Relaxed crystal structures

Sr4Al6O12Se (I-43m), relaxed in r2SCAN:
{"group": "I-43m", "cell": {"a": 9.319}, "sites": [["Sr", "8c", 0.1921, 0.1921, 0.1921], ["Al", "12d", 0.25, 0.5, 0], ["O", "24g", 0.1537, 0.1537, 0.453], ["Se", "2a", 0, 0, 0]]}

Cd4Al6O12Te (I-43m), relaxed in r2SCAN:
{"group": "I-43m", "cell": {"a": 8.977}, "sites": [["Cd", "8c", 0.1799, 0.1799, 0.1799], ["Al", "12d", 0.25, 0.5, 0], ["O", "24g", 0.1436, 0.1436, 0.4207], ["Te", "2a", 0, 0, 0]]}

Sr4Al6O12S (I-43m), relaxed in r2SCAN:
{"group": "I-43m", "cell": {"a": 9.273}, "sites": [["Sr", "8c", 0.1848, 0.1848, 0.1848], ["Al", "12d", 0.25, 0.5, 0], ["O", "24g", 0.1521, 0.1521, 0.4474], ["S", "2a", 0, 0, 0]]}

Ca4Al6O12S (I-43m), relaxed in r2SCAN:
{"group": "I-43m", "cell": {"a": 9.023}, "sites": [["Ca", "8c", 0.1777, 0.1777, 0.1777], ["Al", "12d", 0.25, 0.5, 0], ["O", "24g", 0.1461, 0.1461, 0.4253], ["S", "2a", 0, 0, 0]]}

Ca4Al6O12Te (I-43m), relaxed in r2SCAN:
{"group": "I-43m", "cell": {"a": 9.161}, "sites": [["Ca", "8c", 0.1968, 0.1968, 0.1968], ["Al", "12d", 0.25, 0.5, 0], ["O", "24g", 0.1504, 0.1504, 0.4371], ["Te", "2a", 0, 0, 0]]}

Cd4Al6O12S (I-43m), relaxed in r2SCAN:
{"group": "I-43m", "cell": {"a": 8.843}, "sites": [["Cd", "8c", 0.1659, 0.1659, 0.1659], ["Al", "12d", 0.25, 0.5, 0], ["O", "24g", 0.1403, 0.1403, 0.4126], ["S", "2a", 0, 0, 0]]}
